Relaxed structures from a DFT study of a free-standing (001) film of 6 cation layers cut from tetragonal (P42/nmc) ZrO2; indexed on a 3.6 × 3.6 × 5.2 Å cell, at +3% biaxial strain, bare

They can include metastable forms, forms that only their symmetry keeps from distorting, and reference structures, such as a clean host or a free molecule. Many lattices were held, and may come from another functional. Learned potentials proposed many of the starting structures, and made any amorphous part.

A bulk crystal (ZrO2), relaxed in r2SCAN+rVV10 with the lattice of the film's plane held:
{"group": "P4_2/nmc", "origin": 2, "cell": {"a": 3.703, "c": 5.148}, "sites": [["O", "4d", 0.25, 0.25, 0.0557], ["Zr", "2a", 0.25, 0.75, 0.25]]}

A film (24 O and 12 Zr atoms), relaxed in r2SCAN+rVV10:
36
Lattice="5.2362 0 0 0 5.2362 0 0 0 29.2" pbc="T T F"
O 0.616 1.645 7.014
O 3.291 4.269 7.085
Zr 1.876 0.391 7.866
Zr 4.543 3.004 7.928
O 3.346 1.528 8.682
O 0.833 4.11 8.76
O 1.03 1.228 9.705
O 3.788 3.775 9.821
Zr 2.549 2.278 10.578
Zr 5.228 4.932 10.672
O 3.938 1.112 11.458
O 1.449 3.778 11.564
O 1.529 1.281 12.292
O 4.235 3.984 12.468
Zr 3.016 0.164 13.312
Zr 0.496 2.777 13.257
O 4.363 1.483 14.062
O 1.45 4.277 14.32
O 1.609 1.717 14.887
O 3.888 4.438 15.134
Zr 0.128 0.558 15.787
Zr 2.549 3.201 16.049
O 4.042 1.845 16.655
O 0.998 4.277 16.968
O 1.223 1.608 17.528
O 3.418 4.052 17.844
Zr 4.925 2.706 18.443
Zr 2.094 0.096 18.693
O 3.583 1.433 19.29
O 0.603 4.219 19.565
O 0.701 1.725 20.282
O 2.983 4.502 20.536
Zr 4.36 0.626 21.166
Zr 1.626 3.267 21.314
O 3.136 1.94 22.001
O 0.361 4.515 22.186

A film (24 O and 12 Zr atoms), relaxed in r2SCAN+rVV10:
36
Lattice="5.2362 0 0 0 5.2362 0 0 0 29.2" pbc="T T F"
O 2.248 3.957 7.014
O 4.665 1.394 7.278
Zr 0.986 2.704 7.9
Zr 3.454 0.041 8.096
O 4.918 3.985 8.653
O 1.859 1.154 8.992
O 2.083 3.688 9.605
O 4.224 0.84 9.991
Zr 0.594 4.833 10.486
Zr 2.951 2.203 10.804
O 4.547 3.47 11.286
O 1.367 1.124 11.738
O 1.706 3.788 12.188
O 3.771 1.417 12.637
Zr 0.152 2.679 13.107
Zr 2.482 0.065 13.464
O 4.09 4.023 13.945
O 0.932 1.176 14.387
O 1.264 3.75 14.826
O 3.345 0.881 15.255
Zr 4.912 4.821 15.768
Zr 2.049 2.224 16.086
O 3.608 3.527 16.652
O 0.56 1.06 16.986
O 0.806 3.727 17.519
O 3.048 1.318 17.827
Zr 4.456 2.588 18.498
Zr 1.73 5.231 18.609
O 3.316 4.083 19.325
O 0.718 1.539 19.505
O 3.675 1.834 20.496
O 1.004 4.445 20.462
Zr 5.16 0.743 21.335
Zr 2.533 3.314 21.262
O 3.776 4.584 22.105
O 1.197 1.991 22.186

A film (24 O and 12 Zr atoms), relaxed in r2SCAN+rVV10 with its symmetry held:
36
Lattice="5.2362 0 0 0 5.2362 0 0 0 28.8" pbc="T T F"
O 1.309 1.309 7.003
O 3.927 3.927 7.003
Zr 2.618 0 7.895
Zr 0 2.618 7.895
O 3.927 1.309 8.77
O 1.309 3.927 8.77
O 1.309 1.309 9.581
O 3.927 3.927 9.581
Zr 0 0 10.504
Zr 2.618 2.618 10.504
O 3.927 1.309 11.454
O 1.309 3.927 11.454
O 1.309 1.309 12.144
O 3.927 3.927 12.144
Zr 2.618 0 13.104
Zr 0 2.618 13.104
O 3.927 1.309 14.071
O 1.309 3.927 14.071
O 1.309 1.309 14.729
O 3.927 3.927 14.729
Zr 0 0 15.696
Zr 2.618 2.618 15.696
O 3.927 1.309 16.656
O 1.309 3.927 16.656
O 1.309 1.309 17.346
O 3.927 3.927 17.346
Zr 2.618 0 18.296
Zr 0 2.618 18.296
O 3.927 1.309 19.219
O 1.309 3.927 19.219
O 1.309 1.309 20.03
O 3.927 3.927 20.03
Zr 0 0 20.905
Zr 2.618 2.618 20.905
O 3.927 1.309 21.797
O 1.309 3.927 21.797

A film (24 O and 12 Zr atoms), relaxed in r2SCAN+rVV10:
36
Lattice="5.2362 0 0 0 5.2362 0 0 0 29.2" pbc="T T F"
O 1.829 0.478 7.015
O 4.447 3.096 7.015
Zr 0.571 1.735 7.861
Zr 3.189 4.353 7.86
O 4.303 0.623 8.681
O 1.685 3.242 8.681
O 1.357 0.96 9.742
O 3.976 3.577 9.741
Zr 2.448 2.449 10.599
Zr 5.067 5.067 10.598
O 3.919 1.262 11.479
O 1.301 3.881 11.48
O 1.481 1.476 12.369
O 4.099 4.093 12.368
Zr 2.968 0.301 13.263
Zr 0.35 2.919 13.264
O 4.097 1.747 14.165
O 1.478 4.366 14.165
O 1.279 1.948 15.035
O 3.897 4.565 15.034
Zr 5.068 0.819 15.936
Zr 2.449 3.438 15.937
O 3.628 1.952 16.832
O 1.01 4.571 16.832
O 0.817 1.755 17.719
O 3.436 4.373 17.719
Zr 1.966 0.326 18.601
Zr 4.584 2.944 18.6
O 3.493 1.455 19.458
O 0.875 4.073 19.459
O 1.204 1.118 20.519
O 3.822 3.737 20.519
Zr 2.709 2.231 21.34
Zr 0.09 4.849 21.34
O 3.967 0.973 22.185
O 1.349 3.591 22.185
